Relaxed structures from a DFT study of Mo((CH3)3CN)2 adsorbed on Si-terminated tetragonal MoSi2(112)

They can include metastable forms and reference structures, such as a clean host or a free molecule. Learned potentials proposed many of the starting structures, and made any amorphous part.

A slab (C8H18Mo33N2Si80), relaxed in rev-vdW-DF2 with the first 64 atoms held:
141
Lattice="12.8556 0 0 -0.0108 12.8556 0 0 0 27.5" pbc="T T F"
Si 0.033 0.033 6
Si 6.461 0.033 6
Si 3.244 3.247 6
Si 9.672 3.247 6
Si 0.028 6.461 6
Si 6.456 6.461 6
Si 3.239 9.675 6
Si 9.667 9.675 6
Si 4.03 0.817 6.673
Si 10.458 0.817 6.673
Si 0.814 4.031 6.673
Si 7.242 4.031 6.673
Si 4.025 7.245 6.673
Si 10.453 7.245 6.673
Si 0.808 10.459 6.673
Si 7.236 10.459 6.673
Mo 1.63 1.631 7.321
Mo 8.058 1.631 7.321
Mo 4.841 4.845 7.321
Mo 11.269 4.845 7.321
Mo 1.624 8.059 7.321
Mo 8.052 8.059 7.321
Mo 4.836 11.273 7.321
Mo 11.263 11.273 7.321
Si 5.657 2.445 7.968
Si 12.085 2.445 7.968
Si 2.44 5.659 7.968
Si 8.868 5.659 7.968
Si 5.652 8.873 7.968
Si 12.079 8.873 7.968
Si 2.435 12.087 7.968
Si 8.863 12.087 7.968
Si 0.015 0.015 8.641
Si 6.443 0.015 8.641
Si 3.226 3.229 8.641
Si 9.654 3.229 8.641
Si 0.01 6.443 8.641
Si 6.438 6.443 8.641
Si 3.221 9.657 8.641
Si 9.649 9.657 8.641
Mo 4.042 0.829 9.289
Mo 10.47 0.829 9.289
Mo 0.826 4.043 9.289
Mo 7.253 4.043 9.289
Mo 4.037 7.257 9.289
Mo 10.465 7.257 9.289
Mo 0.82 10.471 9.289
Mo 7.248 10.471 9.289
Si 1.642 1.643 9.937
Si 8.069 1.643 9.937
Si 4.853 4.857 9.937
Si 11.281 4.857 9.937
Si 1.636 8.071 9.937
Si 8.064 8.071 9.937
Si 4.847 11.285 9.937
Si 11.275 11.285 9.937
Si 5.639 2.427 10.609
Si 12.066 2.427 10.609
Si 2.422 5.641 10.609
Si 8.85 5.641 10.609
Si 5.633 8.855 10.609
Si 12.061 8.855 10.609
Si 2.417 12.069 10.609
Si 8.845 12.069 10.609
Mo 3.22 9.674 11.245
Mo 0.025 0.026 11.259
Mo 6.454 0.018 11.275
Mo 3.236 3.234 11.259
Mo 9.663 3.245 11.26
Mo 0.007 6.446 11.275
Mo 6.468 6.441 11.294
Mo 9.657 9.66 11.259
Si 4.025 0.812 11.849
Si 10.453 0.816 11.85
Si 0.809 10.467 11.846
Si 0.801 4.03 11.852
Si 7.252 4.044 11.868
Si 4.023 7.249 11.856
Si 10.43 7.259 11.852
Si 7.24 10.451 11.853
Si 8.056 8.057 12.584
Si 1.645 1.613 12.709
Si 8.074 1.625 12.726
Si 4.851 4.829 12.72
Si 11.28 4.833 12.725
Si 1.644 8.074 12.712
Si 4.856 11.255 12.744
Si 11.276 11.269 12.728
Mo 5.625 8.843 13.143
Mo 5.613 2.404 13.166
Mo 12.041 2.397 13.175
Mo 2.408 5.605 13.164
Mo 12.053 8.853 13.159
Mo 2.396 12.039 13.181
Mo 8.822 12.05 13.182
Mo 8.828 5.628 13.282
Si 9.691 3.196 13.835
Si 3.265 9.632 13.844
Si 6.481 0.02 13.869
Si 3.292 3.206 13.857
Si 0.156 6.406 13.867
Si 6.408 6.468 13.934
Si 9.645 9.627 13.881
Si 0.046 12.846 13.857
Si 4.107 0.616 14.329
Si 10.538 0.592 14.338
Si 0.959 3.736 14.325
Si 7.311 3.774 14.346
Si 10.794 7 14.276
Si 4.018 7.111 14.34
Si 0.839 10.306 14.337
Si 7.239 10.413 14.458
Mo 7.964 8.08 15.091
N 9.492 6.628 15.343
N 7.278 9.675 16.061
H 5.114 11.308 16.288
H 9.806 4.002 16.375
H 11.342 4.908 16.43
H 7.626 5.142 16.702
H 4.614 9.654 16.728
C 9.568 6.139 16.752
C 10.338 4.825 16.876
H 7.411 12.173 17.022
H 7.521 6.88 17.106
C 5.192 10.529 17.063
C 8.128 5.958 17.245
H 11.329 7.341 17.219
C 6.659 10.143 17.315
H 9.79 8.201 17.464
C 10.292 7.226 17.571
C 7.453 11.376 17.781
H 10.453 4.558 17.938
H 8.51 11.115 17.939
H 4.738 10.92 17.987
H 6.113 8.18 18.092
H 8.098 5.742 18.324
C 6.709 9.057 18.393
H 10.316 6.956 18.637
H 7.743 8.739 18.59
H 7.038 11.768 18.723
H 6.285 9.442 19.333

A slab (C8H18Mo33N2Si80), relaxed in rev-vdW-DF2 with the first 64 atoms held:
141
Lattice="12.8556 0 0 -0.0108 12.8556 0 0 0 27.5" pbc="T T F"
Si 0.033 0.033 6
Si 6.461 0.033 6
Si 3.244 3.247 6
Si 9.672 3.247 6
Si 0.028 6.461 6
Si 6.456 6.461 6
Si 3.239 9.675 6
Si 9.667 9.675 6
Si 4.03 0.817 6.673
Si 10.458 0.817 6.673
Si 0.814 4.031 6.673
Si 7.242 4.031 6.673
Si 4.025 7.245 6.673
Si 10.453 7.245 6.673
Si 0.808 10.459 6.673
Si 7.236 10.459 6.673
Mo 1.63 1.631 7.321
Mo 8.058 1.631 7.321
Mo 4.841 4.845 7.321
Mo 11.269 4.845 7.321
Mo 1.624 8.059 7.321
Mo 8.052 8.059 7.321
Mo 4.836 11.273 7.321
Mo 11.263 11.273 7.321
Si 5.657 2.445 7.968
Si 12.085 2.445 7.968
Si 2.44 5.659 7.968
Si 8.868 5.659 7.968
Si 5.652 8.873 7.968
Si 12.079 8.873 7.968
Si 2.435 12.087 7.968
Si 8.863 12.087 7.968
Si 0.015 0.015 8.641
Si 6.443 0.015 8.641
Si 3.226 3.229 8.641
Si 9.654 3.229 8.641
Si 0.01 6.443 8.641
Si 6.438 6.443 8.641
Si 3.221 9.657 8.641
Si 9.649 9.657 8.641
Mo 4.042 0.829 9.289
Mo 10.47 0.829 9.289
Mo 0.826 4.043 9.289
Mo 7.253 4.043 9.289
Mo 4.037 7.257 9.289
Mo 10.465 7.257 9.289
Mo 0.82 10.471 9.289
Mo 7.248 10.471 9.289
Si 1.642 1.643 9.937
Si 8.069 1.643 9.937
Si 4.853 4.857 9.937
Si 11.281 4.857 9.937
Si 1.636 8.071 9.937
Si 8.064 8.071 9.937
Si 4.847 11.285 9.937
Si 11.275 11.285 9.937
Si 5.639 2.427 10.609
Si 12.066 2.427 10.609
Si 2.422 5.641 10.609
Si 8.85 5.641 10.609
Si 5.633 8.855 10.609
Si 12.061 8.855 10.609
Si 2.417 12.069 10.609
Si 8.845 12.069 10.609
Mo 3.219 9.674 11.245
Mo 0.025 0.026 11.259
Mo 6.454 0.018 11.274
Mo 3.237 3.233 11.259
Mo 9.663 3.246 11.26
Mo 0.007 6.446 11.276
Mo 6.468 6.441 11.294
Mo 9.657 9.66 11.259
Si 4.025 0.812 11.849
Si 10.453 0.816 11.85
Si 0.809 10.467 11.846
Si 0.801 4.03 11.852
Si 7.252 4.044 11.868
Si 4.023 7.249 11.855
Si 10.429 7.259 11.852
Si 7.24 10.452 11.852
Si 8.056 8.058 12.584
Si 1.645 1.613 12.709
Si 8.074 1.625 12.727
Si 4.851 4.829 12.72
Si 11.279 4.832 12.725
Si 1.644 8.074 12.712
Si 4.856 11.255 12.743
Si 11.276 11.269 12.727
Mo 5.624 8.843 13.142
Mo 5.614 2.404 13.166
Mo 12.04 2.397 13.175
Mo 2.409 5.605 13.163
Mo 12.054 8.853 13.159
Mo 2.396 12.039 13.181
Mo 8.822 12.05 13.181
Mo 8.827 5.629 13.282
Si 9.689 3.196 13.836
Si 3.265 9.632 13.845
Si 6.482 0.019 13.868
Si 3.293 3.205 13.857
Si 0.158 6.405 13.868
Si 6.407 6.47 13.936
Si 9.647 9.627 13.882
Si 0.045 12.846 13.857
Si 4.109 0.613 14.329
Si 10.537 0.592 14.337
Si 0.96 3.733 14.325
Si 7.309 3.777 14.347
Si 10.796 6.998 14.275
Si 4.018 7.111 14.339
Si 0.839 10.307 14.337
Si 7.239 10.413 14.454
Mo 7.962 8.084 15.094
N 9.49 6.63 15.339
N 7.284 9.687 16.063
H 5.061 11.236 16.274
H 9.736 3.999 16.388
H 11.294 4.867 16.421
H 7.586 5.197 16.692
C 9.554 6.144 16.749
H 4.641 9.581 16.788
C 10.293 4.812 16.876
H 7.327 12.229 16.934
H 7.527 6.937 17.108
C 5.187 10.492 17.077
C 8.11 5.997 17.239
H 11.345 7.298 17.22
C 6.673 10.178 17.312
H 9.829 8.202 17.452
C 10.303 7.214 17.566
C 7.422 11.46 17.716
H 10.412 4.551 17.939
H 8.493 11.251 17.857
H 4.735 10.899 17.994
H 6.22 8.231 18.183
H 8.073 5.777 18.317
C 6.795 9.138 18.428
H 10.314 6.949 18.634
H 7.845 8.861 18.6
H 7.012 11.865 18.654
H 6.391 9.546 19.366

A slab (C8H18Mo33N2Si80), relaxed in rev-vdW-DF2 with the first 64 atoms held:
141
Lattice="12.8556 0 0 -0.0108 12.8556 0 0 0 27.5" pbc="T T F"
Si 0.033 0.033 6
Si 6.461 0.033 6
Si 3.244 3.247 6
Si 9.672 3.247 6
Si 0.028 6.461 6
Si 6.456 6.461 6
Si 3.239 9.675 6
Si 9.667 9.675 6
Si 4.03 0.817 6.673
Si 10.458 0.817 6.673
Si 0.814 4.031 6.673
Si 7.242 4.031 6.673
Si 4.025 7.245 6.673
Si 10.453 7.245 6.673
Si 0.808 10.459 6.673
Si 7.236 10.459 6.673
Mo 1.63 1.631 7.321
Mo 8.058 1.631 7.321
Mo 4.841 4.845 7.321
Mo 11.269 4.845 7.321
Mo 1.624 8.059 7.321
Mo 8.052 8.059 7.321
Mo 4.836 11.273 7.321
Mo 11.263 11.273 7.321
Si 5.657 2.445 7.968
Si 12.085 2.445 7.968
Si 2.44 5.659 7.968
Si 8.868 5.659 7.968
Si 5.652 8.873 7.968
Si 12.079 8.873 7.968
Si 2.435 12.087 7.968
Si 8.863 12.087 7.968
Si 0.015 0.015 8.641
Si 6.443 0.015 8.641
Si 3.226 3.229 8.641
Si 9.654 3.229 8.641
Si 0.01 6.443 8.641
Si 6.438 6.443 8.641
Si 3.221 9.657 8.641
Si 9.649 9.657 8.641
Mo 4.042 0.829 9.289
Mo 10.47 0.829 9.289
Mo 0.826 4.043 9.289
Mo 7.253 4.043 9.289
Mo 4.037 7.257 9.289
Mo 10.465 7.257 9.289
Mo 0.82 10.471 9.289
Mo 7.248 10.471 9.289
Si 1.642 1.643 9.937
Si 8.069 1.643 9.937
Si 4.853 4.857 9.937
Si 11.281 4.857 9.937
Si 1.636 8.071 9.937
Si 8.064 8.071 9.937
Si 4.847 11.285 9.937
Si 11.275 11.285 9.937
Si 5.639 2.427 10.609
Si 12.066 2.427 10.609
Si 2.422 5.641 10.609
Si 8.85 5.641 10.609
Si 5.633 8.855 10.609
Si 12.061 8.855 10.609
Si 2.417 12.069 10.609
Si 8.845 12.069 10.609
Mo 0.028 0.015 11.249
Mo 6.438 6.457 11.249
Mo 6.451 0.024 11.261
Mo 3.227 3.235 11.278
Mo 9.662 3.239 11.289
Mo 0.014 6.449 11.261
Mo 3.232 9.668 11.258
Mo 9.654 9.658 11.279
Si 4.024 0.817 11.849
Si 0.793 4.041 11.842
Si 4.028 7.239 11.847
Si 10.463 7.224 11.843
Si 0.81 10.458 11.846
Si 7.236 10.45 11.849
Si 10.466 0.813 11.855
Si 7.237 4.041 11.854
Si 11.267 4.85 12.631
Si 1.627 1.637 12.749
Si 8.051 1.631 12.694
Si 4.848 4.86 12.749
Si 1.635 8.075 12.721
Si 4.833 11.275 12.717
Si 11.274 11.287 12.736
Si 8.051 8.06 12.753
Mo 12.062 2.412 13.143
Mo 8.831 5.64 13.146
Mo 5.625 2.401 13.173
Mo 2.401 5.627 13.169
Mo 5.613 8.829 13.18
Mo 12.053 8.836 13.168
Mo 2.391 12.05 13.18
Mo 8.818 12.056 13.175
Si 12.854 0.037 13.845
Si 6.433 6.443 13.846
Si 6.446 0.036 13.857
Si 3.262 3.229 13.866
Si 0.018 6.457 13.865
Si 3.212 9.676 13.86
Si 9.639 9.717 13.864
Si 9.694 3.278 13.978
Si 3.998 0.745 14.332
Si 10.354 0.823 14.332
Si 7.187 3.989 14.33
Si 3.885 7.255 14.333
Si 0.702 10.44 14.333
Si 7.094 10.487 14.328
Si 0.884 3.912 14.39
Si 10.286 7.383 14.377
Mo 11.31 4.878 15.202
N 0.049 3.983 15.948
N 10.35 6.479 15.881
H 1.811 1.94 16.294
H 7.823 7.459 16.278
H 0.178 1.328 16.667
H 8.975 8.743 16.744
C 0.991 1.974 17.029
H 8.243 5.09 16.989
C 8.563 7.764 17.035
H 2.477 4.302 17.066
C 0.489 3.412 17.238
C 9.673 6.716 17.179
H 9.806 4.586 17.678
C 9.06 5.395 17.661
H 11.338 2.806 17.823
C 1.63 4.296 17.769
H 11.177 8.173 17.775
H 1.286 5.334 17.895
H 1.368 1.568 17.98
H 8.04 7.888 17.995
C 12.179 3.392 18.229
C 10.736 7.241 18.159
H 11.548 6.512 18.288
H 11.835 4.41 18.456
H 1.985 3.918 18.739
H 8.657 5.499 18.68
H 10.284 7.445 19.142
H 12.491 2.925 19.175

A slab (C8H18Mo33N2Si80), relaxed in rev-vdW-DF2 with the first 64 atoms held:
141
Lattice="12.8556 0 0 -0.0108 12.8556 0 0 0 27.5" pbc="T T F"
Si 0.033 0.033 6
Si 6.461 0.033 6
Si 3.244 3.247 6
Si 9.672 3.247 6
Si 0.028 6.461 6
Si 6.456 6.461 6
Si 3.239 9.675 6
Si 9.667 9.675 6
Si 4.03 0.817 6.673
Si 10.458 0.817 6.673
Si 0.814 4.031 6.673
Si 7.242 4.031 6.673
Si 4.025 7.245 6.673
Si 10.453 7.245 6.673
Si 0.808 10.459 6.673
Si 7.236 10.459 6.673
Mo 1.63 1.631 7.321
Mo 8.058 1.631 7.321
Mo 4.841 4.845 7.321
Mo 11.269 4.845 7.321
Mo 1.624 8.059 7.321
Mo 8.052 8.059 7.321
Mo 4.836 11.273 7.321
Mo 11.263 11.273 7.321
Si 5.657 2.445 7.968
Si 12.085 2.445 7.968
Si 2.44 5.659 7.968
Si 8.868 5.659 7.968
Si 5.652 8.873 7.968
Si 12.079 8.873 7.968
Si 2.435 12.087 7.968
Si 8.863 12.087 7.968
Si 0.015 0.015 8.641
Si 6.443 0.015 8.641
Si 3.226 3.229 8.641
Si 9.654 3.229 8.641
Si 0.01 6.443 8.641
Si 6.438 6.443 8.641
Si 3.221 9.657 8.641
Si 9.649 9.657 8.641
Mo 4.042 0.829 9.289
Mo 10.47 0.829 9.289
Mo 0.826 4.043 9.289
Mo 7.253 4.043 9.289
Mo 4.037 7.257 9.289
Mo 10.465 7.257 9.289
Mo 0.82 10.471 9.289
Mo 7.248 10.471 9.289
Si 1.642 1.643 9.937
Si 8.069 1.643 9.937
Si 4.853 4.857 9.937
Si 11.281 4.857 9.937
Si 1.636 8.071 9.937
Si 8.064 8.071 9.937
Si 4.847 11.285 9.937
Si 11.275 11.285 9.937
Si 5.639 2.427 10.609
Si 12.066 2.427 10.609
Si 2.422 5.641 10.609
Si 8.85 5.641 10.609
Si 5.633 8.855 10.609
Si 12.061 8.855 10.609
Si 2.417 12.069 10.609
Si 8.845 12.069 10.609
Mo 3.224 3.247 11.247
Mo 0.013 0.018 11.275
Mo 6.473 0.011 11.295
Mo 9.662 3.233 11.259
Mo 6.45 6.446 11.27
Mo 0.019 6.454 11.26
Mo 3.231 9.662 11.259
Mo 9.658 9.672 11.259
Si 4.027 0.824 11.85
Si 0.814 4.04 11.845
Si 4.02 7.241 11.847
Si 10.446 7.243 11.849
Si 10.436 0.83 11.851
Si 7.244 4.025 11.855
Si 0.794 10.457 11.851
Si 7.248 10.47 11.871
Si 8.061 1.629 12.581
Si 1.65 1.646 12.714
Si 4.863 4.829 12.745
Si 11.281 4.84 12.729
Si 1.64 8.041 12.71
Si 8.069 8.053 12.728
Si 4.845 11.253 12.713
Si 11.274 11.26 12.726
Mo 5.629 2.416 13.139
Mo 12.06 2.425 13.158
Mo 2.401 5.612 13.181
Mo 8.826 5.621 13.187
Mo 5.609 8.832 13.166
Mo 12.035 8.825 13.175
Mo 2.402 12.031 13.162
Mo 8.824 12.053 13.283
Si 9.684 9.623 13.835
Si 6.419 0.04 13.937
Si 3.274 3.207 13.853
Si 9.65 3.193 13.881
Si 0.051 6.418 13.857
Si 6.477 6.447 13.86
Si 3.288 9.632 13.857
Si 0.15 12.831 13.866
Si 10.798 0.575 14.274
Si 4.029 0.671 14.321
Si 0.848 3.874 14.335
Si 4.11 7.035 14.324
Si 10.533 7.018 14.336
Si 0.956 10.159 14.324
Si 7.304 10.204 14.353
Si 7.246 3.979 14.472
Mo 7.975 1.645 15.085
N 9.506 0.193 15.347
N 7.256 3.226 16.064
H 5.116 4.919 16.381
H 9.678 10.414 16.411
H 11.267 11.227 16.368
H 4.691 2.475 16.715
H 7.568 11.729 16.743
C 9.588 12.567 16.757
C 10.284 11.211 16.866
H 6.598 5.682 17.032
H 7.649 0.603 17.224
H 11.443 0.801 17.175
C 5.844 4.898 17.208
C 6.507 3.519 17.309
C 8.158 12.477 17.297
H 9.967 1.763 17.435
C 10.406 0.759 17.545
C 5.415 2.464 17.544
H 5.833 1.449 17.617
H 10.44 10.954 17.925
H 5.307 5.136 18.138
H 8.31 4.252 18.283
H 8.148 12.216 18.366
H 4.875 2.674 18.48
C 7.511 3.52 18.472
H 10.434 0.502 18.615
H 7.973 2.53 18.595
H 7.006 3.784 19.414
